Relaxed point defects in CeSiO4 (I41/amd)

Each is one defect in a periodic cell, named by the atoms that it adds and removes. Nearby atoms may have rearranged, and its site needn't be the most stable one. Unless it was free, the lattice is the bulk crystal's, which may come from another functional.

One O vacancy (Ce12O47Si12, charge +2), loosely relaxed in r2SCAN:
71
Lattice="6.9956 -6.9956 0 3.4978 -3.4978 9.3509 -3.4978 -10.4933 3.117" pbc="T T T"
Si 3.527 -5.257 0.785
Ce -0.018 -1.94 0.765
O 0.017 -4.058 1.288
O 3.511 -10.972 1.812
O 3.505 -6.499 1.85
O 3.507 -3.999 1.825
Ce 3.472 -8.705 2.329
Si -0.007 -5.318 2.339
O 1.208 -8.756 2.825
O 5.743 -8.691 2.803
O 1.219 -1.686 2.801
O -1.312 -8.811 2.863
O -1.267 -12.268 3.397
O 5.73 -12.271 3.372
O 1.253 -12.231 3.398
O 1.239 -5.293 3.39
Ce 3.494 -12.146 3.84
Si -0.035 -8.762 3.892
Si 6.981 -8.72 3.878
Ce 3.445 -5.229 3.931
O 3.486 -14.55 4.329
O 3.515 -9.977 4.398
O 3.502 -7.473 4.408
O 6.987 -9.987 4.912
O -0.017 -7.5 4.932
O 6.982 -7.484 4.946
O -0.012 -10.002 4.952
Ce 7 -12.251 5.447
Ce -0.006 -12.247 5.446
Si 3.515 -8.726 5.451
Si 3.488 -15.101 5.794
O 2.263 -12.321 5.926
O 4.738 -12.317 5.92
O 2.241 -5.194 6.003
O 4.746 -5.217 6.014
O 2.213 -15.645 6.539
O 4.77 -15.647 6.523
O 2.272 -8.753 6.507
O 4.765 -8.746 6.503
Si 3.501 -12.261 6.989
Ce 6.987 -8.798 7.011
Ce 0.054 -8.74 7.011
Si 3.491 -5.212 7.058
O -0.034 -13.488 7.502
O 7.008 -13.502 7.508
O 0.024 -10.985 7.493
O 6.97 -11.005 7.509
O 3.501 -13.578 7.959
O 3.507 -11.036 8.05
O 3.484 -6.504 8.08
O 3.492 -3.992 8.17
Si 0.003 -12.232 8.535
Ce 3.522 -8.809 8.55
Si 6.992 -12.256 8.562
Ce 3.501 -15.821 8.697
O 5.757 -15.743 9.07
O 5.777 -8.767 9.073
O 8.301 -8.814 9.107
O 1.28 -8.73 9.071
O 5.754 -19.21 9.601
O 1.255 -12.251 9.591
O 5.736 -12.26 9.609
O 8.241 -12.239 9.618
Si 7.013 -15.717 10.106
Ce 3.518 -12.286 10.127
O 3.491 -14.519 10.65
O 3.487 -10.053 10.628
O 3.517 -17.029 10.682
O 7.01 -16.972 11.16
Ce 6.993 -19.165 11.557
Si 3.493 -15.762 11.716

One Ce vacancy (Ce11O48Si12, charge -4), loosely relaxed in r2SCAN:
71
Lattice="6.9956 -6.9956 0 3.4978 -3.4978 9.3509 -3.4978 -10.4933 3.117" pbc="T T T"
Si 3.497 -5.314 0.798
Ce -0.004 -1.714 0.774
O 0.027 -4.003 1.25
O 3.52 -6.556 1.841
O 3.506 -4.04 1.814
Si 0.03 -5.242 2.321
Ce 3.525 -8.929 2.428
O -1.232 -8.766 2.846
O 1.249 -8.738 2.842
O 1.314 -1.766 2.833
O 5.792 -8.753 2.859
O -1.344 -12.259 3.307
O 1.327 -5.252 3.31
O 1.143 -12.264 3.391
O 5.84 -12.223 3.396
Si 0.011 -8.753 3.895
Si 7.066 -8.74 3.875
Ce 3.466 -5.241 3.905
O 3.489 -14.58 4.394
O 3.522 -9.887 4.403
O 3.503 -17.062 4.481
O 3.521 -7.397 4.487
O -0.002 -9.991 4.948
O 7.042 -9.97 4.948
O 0.02 -7.511 4.946
O 7.038 -7.485 4.925
Ce 0.192 -12.265 5.373
Ce 6.81 -12.245 5.361
Si 3.497 -15.765 5.469
Si 3.521 -8.695 5.471
O 2.209 -5.201 5.954
O 4.734 -5.197 5.999
O 2.162 -12.238 6.143
O 4.839 -12.237 6.151
O 2.259 -15.758 6.539
O 4.754 -15.744 6.517
O 2.264 -8.722 6.522
O 4.769 -8.707 6.533
Si 3.496 -12.235 7.019
Ce 0.001 -8.752 7.023
Ce 7.034 -8.783 7.01
Si 3.445 -5.191 7.014
O -0.007 -13.496 7.534
O 7.015 -13.512 7.541
O 7.008 -10.984 7.535
O -0.009 -10.963 7.551
O 3.45 -6.478 8.031
O 3.502 -13.495 8.095
O 3.497 -10.974 8.09
O 3.454 -3.955 8.075
Ce 3.486 -15.733 8.569
Si 0.011 -12.236 8.57
Si 6.994 -12.249 8.573
Ce 3.496 -8.731 8.571
O 5.729 -15.736 9.052
O 5.741 -8.787 9.098
O 8.226 -8.785 9.075
O 1.258 -8.746 9.051
O 5.741 -19.245 9.607
O 1.272 -12.255 9.606
O 5.72 -12.228 9.592
O 8.251 -12.23 9.612
Si 6.99 -15.738 10.123
Ce 3.505 -12.24 10.12
O 3.464 -17.008 10.611
O 3.481 -14.503 10.621
O 3.504 -9.997 10.624
O 6.99 -17.076 10.998
O 6.992 -14.4 10.995
Si 3.451 -15.759 11.672
Ce 7.006 -19.044 11.78

One Si vacancy (Ce12O48Si11, charge -4), loosely relaxed in r2SCAN:
71
Lattice="6.9956 -6.9956 0 3.4978 -3.4978 9.3509 -3.4978 -10.4933 3.117" pbc="T T T"
Ce -0.003 -1.667 0.749
Si 3.463 -5.242 0.791
O 0.016 -4.013 1.281
O 3.532 -10.957 1.82
O 3.462 -6.508 1.811
O 3.468 -3.974 1.812
Si 0.027 -5.253 2.333
Ce 3.507 -8.753 2.351
O -1.202 -8.754 2.857
O 1.282 -8.764 2.857
O 5.741 -8.784 2.862
O 1.275 -1.782 2.858
O -1.241 -12.244 3.355
O 1.237 -12.237 3.354
O 5.779 -12.247 3.383
O 1.267 -5.252 3.385
Ce 3.5 -12.325 3.872
Si 0.035 -8.758 3.908
Si 7.008 -8.779 3.882
Ce 3.584 -5.248 3.922
O 3.505 -17.165 4.204
O 3.489 -14.318 4.204
O 3.505 -10.009 4.407
O 3.504 -7.526 4.408
O 0.032 -10.021 4.933
O 7.012 -10.028 4.932
O 0.04 -7.49 4.926
O 7.003 -7.542 4.933
Ce 7.002 -12.255 5.442
Ce 0.003 -12.243 5.454
Si 3.505 -8.769 5.459
O 2.225 -12.213 5.978
O 4.759 -12.206 5.981
O 2.214 -5.28 5.971
O 4.745 -5.286 6.02
O 2.263 -8.757 6.51
O 4.767 -8.754 6.496
O 2.082 -15.731 6.705
O 4.93 -15.746 6.703
Si 3.492 -12.208 7
Ce -0.082 -8.74 7.04
Ce 7.027 -8.705 7.012
Si 3.472 -5.262 7.011
O 6.976 -13.446 7.52
O 6.976 -10.952 7.53
O -0.004 -13.478 7.554
O 0.003 -11 7.554
O 3.451 -3.993 8.005
O 3.488 -13.443 8.053
O 3.484 -10.959 8.05
O 3.452 -6.518 8.053
Ce 3.5 -15.737 8.328
Si -0.003 -12.239 8.618
Si 6.961 -12.206 8.571
Ce 3.479 -8.725 8.571
O 5.742 -15.694 9.138
O 1.272 -8.699 9.089
O 5.712 -8.734 9.091
O 8.195 -8.736 9.088
O 5.721 -19.232 9.633
O 1.267 -12.241 9.634
O 5.706 -12.219 9.61
O 8.199 -12.219 9.623
Si 7.011 -15.714 10.132
Ce 3.458 -12.272 10.127
O 3.496 -17.007 10.626
O 3.492 -14.468 10.624
O 3.511 -10.012 10.647
O 7.038 -16.985 11.125
Si 3.495 -15.737 11.642
Ce 6.993 -19.236 11.932

One interstitial O atom (Ce12O49Si12, charge -2), loosely relaxed in r2SCAN:
73
Lattice="6.9956 -6.9956 0 3.4978 -3.4978 9.3509 -3.4978 -10.4933 3.117" pbc="T T T"
Si 3.504 -5.255 0.757
Ce -0.012 -1.67 0.812
O 0.039 -4 1.227
O 3.448 -11.011 1.833
O 3.496 -6.483 1.834
O 3.487 -3.988 1.79
Si 0.008 -5.215 2.314
Ce 3.606 -8.802 2.366
O 6.348 -7.221 2.695
O -1.146 -8.61 2.765
O 5.661 -9.383 2.895
O 1.328 -8.725 2.86
O 1.257 -1.81 2.869
O 1.251 -12.251 3.399
O 5.747 -12.279 3.36
O -1.249 -12.246 3.382
O 1.253 -5.193 3.371
Si 6.855 -8.571 3.77
Ce 3.474 -12.371 3.93
Si 0.049 -8.697 3.875
Ce 3.546 -5.256 3.866
O 3.983 -16.91 4.065
O 3.574 -7.559 4.402
O 3.403 -14.637 4.465
O 3.416 -10.081 4.455
O -0.001 -9.966 4.908
O 6.998 -9.899 4.942
O 0.025 -7.46 4.943
O 6.943 -7.488 5.048
Ce 7.008 -12.14 5.404
Si 3.443 -16.079 5.463
Ce -0.045 -12.252 5.452
Si 3.478 -8.804 5.46
O 2.243 -5.29 5.923
O 2.241 -12.288 5.984
O 4.747 -12.27 5.951
O 4.748 -5.269 5.964
O 4.723 -15.879 6.518
O 4.724 -8.799 6.517
O 2.22 -8.726 6.499
O 2.232 -15.53 6.557
Si 3.503 -12.254 7.015
Ce -0.038 -8.724 6.988
Ce 7.019 -8.743 6.967
Si 3.479 -5.267 6.991
O 0.004 -13.501 7.509
O 7.001 -13.492 7.516
O 0.016 -10.986 7.49
O 7.01 -10.997 7.495
O 3.505 -10.985 8.041
O 3.49 -6.505 8.048
O 3.453 -4.002 8
O 3.564 -13.481 8.088
Si 0.022 -12.239 8.541
Ce 3.487 -15.714 8.57
Si 7.01 -12.239 8.557
Ce 3.501 -8.722 8.568
O 5.738 -15.746 9.072
O 5.754 -8.759 9.057
O 8.262 -8.788 9.075
O 1.241 -8.744 9.081
O 5.77 -19.214 9.587
O 1.292 -12.24 9.567
O 5.771 -12.231 9.612
O 8.267 -12.216 9.6
Si 6.986 -15.737 10.126
Ce 3.557 -12.214 10.131
O 3.543 -9.977 10.625
O 3.513 -16.984 10.651
O 3.507 -14.473 10.658
O 6.993 -16.992 11.175
Ce 7.039 -19.236 11.65
Si 3.504 -15.735 11.693

One interstitial Ce atom (Ce13O48Si12, charge +4), loosely relaxed in r2SCAN:
73
Lattice="6.9956 -6.9956 0 3.4978 -3.4978 9.3509 -3.4978 -10.4933 3.117" pbc="T T T"
Ce -0.333 -2.137 0.696
Si 3.477 -5.343 0.769
O 0.053 -4.137 1.283
O 3.51 -10.962 1.808
O 3.49 -4.09 1.823
O 3.544 -6.552 1.852
Ce 3.447 -8.735 2.342
Si 0.036 -5.38 2.349
O 1.269 -8.567 2.747
O 5.708 -8.865 2.799
O 1.213 -1.686 2.795
O -1.258 -8.782 3.102
O -1.193 -12.271 3.436
O 1.315 -12.318 3.43
O 5.793 -12.298 3.394
O 1.298 -5.328 3.377
Ce 3.611 -12.181 3.857
Si 6.948 -8.742 3.861
Si 0.184 -8.539 3.905
Ce 3.463 -5.341 3.99
O 3.327 -14.385 4.336
O 3.456 -10.004 4.394
O 3.49 -7.517 4.442
O 3.136 -16.872 4.461
Ce -1.804 -10.455 4.581
O 7.026 -9.972 4.916
O 0.248 -9.894 4.886
O 6.9 -7.46 4.869
O 0.166 -7.395 5.018
Si 3.26 -15.534 5.458
Ce 0.346 -12.568 5.542
Ce 7.055 -12.168 5.467
Si 3.494 -8.781 5.468
O 4.846 -12.261 5.935
O 2.384 -12.3 5.998
O 4.793 -5.259 6.043
O 2.294 -5.154 6.035
O 4.715 -15.831 6.211
O 2.264 -8.798 6.542
O 4.748 -8.804 6.505
O 2.174 -15.488 6.625
Si 3.65 -12.309 7.025
Ce 6.938 -8.746 6.975
Ce 0.106 -8.649 7.086
Si 3.547 -5.206 7.087
O 0.009 -11.005 7.41
O 0.026 -13.515 7.547
O 6.944 -13.47 7.521
O 6.934 -10.959 7.511
O 3.639 -13.561 8.068
O 3.56 -11.07 8.073
O 3.451 -6.547 8.056
O 3.585 -4.022 8.23
Si -0.012 -12.197 8.532
Si 6.875 -12.211 8.545
Ce 3.485 -15.773 8.624
Ce 3.542 -8.907 8.552
O 5.765 -15.735 9.03
O 8.197 -8.774 9.032
O 5.716 -8.824 9.09
O 1.277 -8.681 9.076
O 5.714 -19.181 9.568
O 1.21 -12.208 9.628
O 5.669 -12.226 9.623
O 8.137 -12.234 9.586
Si 6.998 -15.702 10.106
Ce 3.473 -12.317 10.1
O 3.448 -10.108 10.64
O 3.533 -17.019 10.653
O 3.541 -14.513 10.708
O 7.01 -16.961 11.14
Ce 6.825 -19.119 11.574
Si 3.57 -15.793 11.723

One interstitial Si atom (Ce12O48Si13, charge +4), loosely relaxed in r2SCAN:
73
Lattice="6.9956 -6.9956 0 3.4978 -3.4978 9.3509 -3.4978 -10.4933 3.117" pbc="T T T"
Ce -0.136 -1.943 0.646
Si 3.548 -5.345 0.771
O 0.101 -4.031 1.29
O 3.5 -10.97 1.83
O 3.537 -4.083 1.813
O 3.538 -6.558 1.857
Si 0.039 -5.295 2.328
Ce 3.455 -8.756 2.353
O 5.801 -8.764 2.766
O -1.32 -8.605 2.823
O 1.2 -8.864 2.922
O 5.779 -12.258 3.365
O 1.231 -12.203 3.425
O 1.277 -5.311 3.389
O -1.301 -12.269 3.497
Ce 3.577 -12.194 3.848
Si -0.086 -8.672 3.87
Si 6.924 -8.657 3.918
Ce 3.451 -5.323 3.938
O 3.394 -14.437 4.347
O 3.567 -10.018 4.399
O 3.518 -7.525 4.421
O 3.693 -16.968 4.525
O -0.47 -10.038 4.871
O 7.116 -9.942 4.867
O 0.02 -7.548 5.022
O 6.856 -7.422 4.963
Ce 7.011 -12.198 5.434
Si 3.318 -15.557 5.452
Ce 0.244 -12.485 5.451
Si -1.962 -10.276 5.456
Si 3.55 -8.78 5.46
O 4.812 -12.28 5.93
O 2.336 -12.279 5.973
O -2.202 -11.771 6.036
O 2.228 -5.247 5.957
O 4.729 -5.243 5.974
O 4.729 -15.93 6.382
O 2.286 -8.841 6.497
O 4.79 -8.782 6.52
O 2.198 -15.63 6.557
Si 3.598 -12.289 7.016
Ce 7.024 -8.732 7.015
Si 3.474 -5.245 7.01
Ce 0.198 -8.604 7.142
O 0.026 -10.936 7.406
O -0.031 -13.469 7.479
O 6.976 -13.449 7.533
O 6.964 -10.961 7.493
O 3.601 -13.557 8.046
O 3.445 -6.543 8.022
O 3.564 -11.044 8.064
O 3.471 -4.022 8.094
Si -0.001 -12.168 8.487
Si 6.945 -12.187 8.569
Ce 3.609 -8.854 8.571
Ce 3.45 -15.729 8.709
O 5.773 -15.709 9.045
O 5.8 -8.809 9.073
O 8.315 -8.846 9.094
O 1.298 -8.691 9.116
O 1.248 -12.209 9.549
O 5.751 -19.137 9.556
O 5.719 -12.206 9.645
O 8.207 -12.217 9.607
Si 6.995 -15.714 10.128
Ce 3.49 -12.265 10.125
O 3.54 -10.033 10.621
O 3.473 -16.983 10.706
O 3.398 -14.492 10.698
O 6.993 -16.969 11.164
Ce 6.988 -19.186 11.546
Si 3.428 -15.734 11.767
